Relaxed structures: amorphous Si67Al33 oxynitride with 50% N

A learned potential made each cell by melting and quenching, and DFT then relaxed it at 0 K.

A cell of the glass, with its volume free (Al13N29O28Si26), relaxed in r2SCAN+rVV10:
96
Lattice="10.3681 0 0 0 10.3681 0 0 0 10.3681" pbc="T T T"
N 1.813 4.372 0.036
N 3.584 1.691 0.136
O 5.045 7.287 0.084
Si 9.202 8.376 0.247
N 6.794 5.561 0.311
N 9.736 6.744 0.484
O 7.578 8.671 0.541
Si 8.416 5.495 0.811
N 2.636 6.858 0.988
Si 10.276 0.666 1.073
N 8.772 1.597 1.074
Si 5.898 6.668 1.325
O 9.915 9.424 1.293
Si 2.325 5.176 1.379
O 2.525 9.455 1.448
O 6.162 0.79 1.506
Al 2.748 2.247 1.737
O 3.41 3.962 1.952
Al 6.867 9.522 2.035
N 1.099 1.35 2.053
Si 2.453 8.07 2.218
Si 7.457 1.58 2.271
Al 10.148 6.487 2.45
N 6.103 8.012 2.438
O 1.095 5.249 2.52
N 8.475 5.752 2.492
N 5.255 5.794 2.661
Al 4.91 4.101 2.911
O 0.899 7.843 3.002
N 6.752 3.03 3.057
N 7.72 0.242 3.299
O 3.243 1.564 3.286
N 3.518 7.84 3.537
Si 1.77 0.921 3.581
Al 7.993 4.417 3.56
Si 5.116 7.244 3.568
O 9.513 3.588 3.917
O 2.015 9.765 4.092
Al 0.584 4.587 4.241
O 2.073 3.773 4.377
O 10.287 6.301 4.561
N 4.75 3.764 4.665
Si 0.576 7.808 4.739
O 0.747 1.306 4.807
Si 6.173 2.92 4.793
Si 3.012 8.747 4.888
Si 7.431 0.335 4.978
O 5.474 7.423 5.145
O 10.02 9.103 5.136
N 6 1.316 5.353
Si 3.27 3.506 5.395
N 7.423 4.011 5.476
Al 9.095 2.965 5.552
O 7.29 9.208 5.571
O 4.112 9.698 5.583
Si 10.18 0.299 5.712
N 8.716 1.183 5.713
N 1.92 7.765 5.793
O 3.337 1.958 5.937
Si 4.494 0.846 6.056
O 0.112 3.888 6.181
Si 6.541 7.956 6.27
O 7.557 6.656 6.444
N 2.84 4.546 6.732
Si 6.909 5.176 6.712
O 5.313 5.438 6.776
N 0.39 0.291 7.323
Si 1.27 4.141 7.31
Al 1.815 7.063 7.522
O 4.561 0.628 7.658
Si 4.057 5.235 7.789
N 6.03 8.507 7.809
O 0.727 5.559 8.049
O 7.236 4.598 8.181
N 1.532 2.802 8.297
N 3.326 6.611 8.419
Si 0.418 1.582 8.499
Si 4.876 9.61 8.451
O 1.087 8.207 8.586
Si 0.197 9.511 8.561
O 9.246 2.089 8.781
N 4.577 4.182 9.049
N 9.039 8.995 9.015
Al 7.236 9.083 9.123
N 3.539 9.135 9.354
Al 2.979 3.228 9.503
Si 6.243 4.33 9.499
O 6.011 10.331 9.498
N 0.763 0.434 9.818
Al 0.284 5.206 9.805
Si 3.552 7.466 9.871
Si 8.481 2.706 10.117
N 6.751 2.798 10.074
Al 2.643 0.019 10.348
N 9.183 4.239 10.338
Al 5.502 1.457 10.354

A cell of the glass, with its volume free (Al13N29O28Si26), relaxed in r2SCAN+rVV10:
96
Lattice="10.2943 0 0 0 10.2943 0 0 0 10.2943" pbc="T T T"
N 4.656 4.98 0.056
O 8.755 1.958 0.347
N 10.179 7.314 0.426
Si 2.927 9.262 0.4
O 5.602 1.07 0.598
Al 10.201 9.078 0.833
Si 8.703 6.704 0.907
N 7.853 8.256 1.205
N 1.04 2.963 1.254
O 4.26 8.995 1.318
O 3.484 2.019 1.525
O 1.654 9.493 1.476
Si 9.702 2.473 1.563
Si 4.584 4.868 1.734
Si 5.086 1.96 1.841
N 5.756 3.55 2.108
O 8.986 3.777 2.183
Si 2.44 2.942 2.331
N 3.021 4.536 2.344
O 9.089 6.244 2.415
O 5.094 6.281 2.397
Al 4.486 7.862 2.633
O 9.948 8.766 2.676
O 9.654 1.375 2.758
Si 8.313 8.496 2.854
Al 1.299 9.192 3.224
Si 9.306 4.919 3.287
O 4.942 1.222 3.35
Si 6.75 3.716 3.521
N 7.738 9.959 3.579
N 2.972 8.441 3.687
O 7.356 2.257 3.769
Si 8.496 1.119 3.895
O 5.397 8.792 3.914
Al 2.321 4.724 4.026
Al 4.158 10.03 4.076
N 2.552 2.726 4.177
N 7.849 4.835 4.202
N 0.426 4.985 4.228
N 7.705 7.613 4.278
N 1.007 0.027 4.564
O 5.428 3.832 4.576
Si 6.853 9.028 4.714
Al 4.403 2.329 4.857
N 3.569 5.858 4.881
Si 2.932 7.459 5.119
Si 7.667 6.196 5.243
Al 2.137 1.192 5.348
N 8.992 1.198 5.547
Si 4.856 5.071 5.592
N 3.906 0.694 5.659
Si 0.293 5.728 5.771
N 1.413 7 5.766
Si 0.005 0.093 5.905
O 6.167 5.978 5.937
N 6.438 9.516 6.237
N 9.047 6.329 6.353
O 6.401 2.305 6.536
O 9.699 9.034 6.506
N 3.373 8.298 6.598
N 4.217 3.846 6.694
Si 8.023 1.963 6.771
O 1.245 0.772 6.926
O 0.943 4.519 6.867
Al 4.641 9.624 6.894
O 8.625 3.422 7.047
Si 2.101 7.378 7.324
Si 9.358 7.738 7.463
Si 5.486 3.127 7.647
Al 2.646 4.333 7.59
Si 7.108 9.69 7.815
O 2.989 6.03 7.946
Al 9.995 3.738 7.986
N 8.024 0.865 8.115
N 0.621 7.31 8.191
O 6.351 4.273 8.396
N 7.997 8.308 8.352
O 0.058 2.098 8.592
N 5.55 9.797 8.598
O 4.787 2.122 8.658
Al 1.431 0.828 8.815
O 2.203 3.351 8.973
O 5.518 6.909 9.108
Si 9.224 1.098 9.319
Si 4.761 0.721 9.489
N 3.075 0.3 9.605
O 10.108 4.451 9.558
Si 6.157 5.356 9.607
Al 3.796 6.422 9.559
N 0.036 10.205 9.72
Si 1.151 6.944 9.796
Al 6.975 7.779 9.8
N 2.634 7.82 9.856
Si 1.261 4.018 10.162
N 7.574 5.959 10.235
O 1.914 5.524 10.276
